Relaxed structures: P63/mmc Be(0001) on P63/mmc La(0001)

19 cells of Be(0001) on 7 of La(0001), with [7-810] along [5-4-10]; the film is strained by +0.7% and +0.7% in the plane and +0.1% along its normal. The learned potential PET-MAD placed the film on the substrate, for up to three pairs of terminations. DFT then relaxed up to 6 Å on each side of the interface, with the rest of the substrate held and the rest of the film rigid, and the same atoms of each slab alone.

The strained slab of P63/mmc Be(0001) alone (Be114), relaxed in r2SCAN+rVV10:
114
Lattice="-1.8751 9.7435 0 -7.5005 -6.4957 0 0 0 22.4" pbc="T T F"
Be -7.559 -5.873 6.64
Be -7.066 -3.651 6.64
Be -4.894 -2.967 6.64
Be -2.723 -2.283 6.64
Be -6.572 -1.428 6.64
Be -4.401 -0.745 6.64
Be -2.23 -0.061 6.64
Be -8.25 0.11 6.64
Be -6.079 0.794 6.64
Be -3.907 1.478 6.64
Be -1.736 2.161 6.64
Be -7.756 2.332 6.64
Be -5.585 3.016 6.64
Be -3.414 3.7 6.64
Be -1.243 4.383 6.64
Be -7.263 4.555 6.64
Be -5.092 5.238 6.64
Be -2.92 5.922 6.64
Be -2.427 8.144 6.64
Be -5.786 -3.927 8.481
Be -7.463 -2.389 8.481
Be -5.292 -1.705 8.481
Be -3.121 -1.021 8.481
Be -0.95 -0.338 8.481
Be -6.97 -0.167 8.481
Be -4.799 0.517 8.481
Be -2.627 1.201 8.481
Be -8.648 1.372 8.481
Be -0.456 1.885 8.481
Be -6.476 2.056 8.481
Be -4.305 2.739 8.481
Be -2.134 3.423 8.481
Be -8.154 3.594 8.481
Be -5.983 4.278 8.481
Be -3.812 4.962 8.481
Be -1.64 5.645 8.481
Be -5.489 6.5 8.481
Be -3.318 7.184 8.481
Be -7.549 -5.866 10.287
Be -7.055 -3.643 10.287
Be -4.884 -2.96 10.287
Be -2.713 -2.276 10.287
Be -6.562 -1.421 10.287
Be -4.391 -0.737 10.287
Be -2.219 -0.054 10.287
Be -8.239 0.117 10.287
Be -6.068 0.801 10.287
Be -3.897 1.485 10.287
Be -1.726 2.168 10.287
Be -7.746 2.339 10.287
Be -5.575 3.023 10.287
Be -3.404 3.707 10.287
Be -1.232 4.391 10.287
Be -7.253 4.562 10.287
Be -5.081 5.245 10.287
Be -2.91 5.929 10.287
Be -2.417 8.151 10.287
Be -5.78 -3.924 12.089
Be -7.458 -2.386 12.089
Be -5.287 -1.702 12.089
Be -3.115 -1.018 12.089
Be -0.944 -0.334 12.089
Be -6.964 -0.164 12.089
Be -4.793 0.52 12.089
Be -2.622 1.204 12.089
Be -8.642 1.375 12.089
Be -0.451 1.888 12.089
Be -6.471 2.059 12.089
Be -4.3 2.742 12.089
Be -2.128 3.426 12.089
Be -8.149 3.597 12.089
Be -5.977 4.281 12.089
Be -3.806 4.965 12.089
Be -1.635 5.648 12.089
Be -5.484 6.503 12.089
Be -3.313 7.187 12.089
Be -7.558 -5.863 13.874
Be -7.064 -3.64 13.874
Be -4.893 -2.957 13.874
Be -2.722 -2.273 13.874
Be -6.571 -1.418 13.874
Be -4.399 -0.735 13.874
Be -2.228 -0.051 13.874
Be -8.248 0.12 13.874
Be -6.077 0.804 13.874
Be -3.906 1.488 13.874
Be -1.735 2.171 13.874
Be -7.755 2.342 13.874
Be -5.584 3.026 13.874
Be -3.412 3.71 13.874
Be -1.241 4.394 13.874
Be -7.261 4.564 13.874
Be -5.09 5.248 13.874
Be -2.919 5.932 13.874
Be -2.425 8.154 13.874
Be -5.778 -3.927 15.702
Be -7.455 -2.389 15.702
Be -5.284 -1.705 15.702
Be -3.113 -1.021 15.702
Be -0.942 -0.338 15.702
Be -6.962 -0.166 15.702
Be -4.791 0.517 15.702
Be -2.619 1.201 15.702
Be -8.64 1.372 15.702
Be -0.448 1.885 15.702
Be -6.468 2.056 15.702
Be -4.297 2.739 15.702
Be -2.126 3.423 15.702
Be -8.146 3.594 15.702
Be -5.975 4.278 15.702
Be -3.804 4.962 15.702
Be -1.633 5.645 15.702
Be -5.482 6.5 15.702
Be -3.31 7.184 15.702
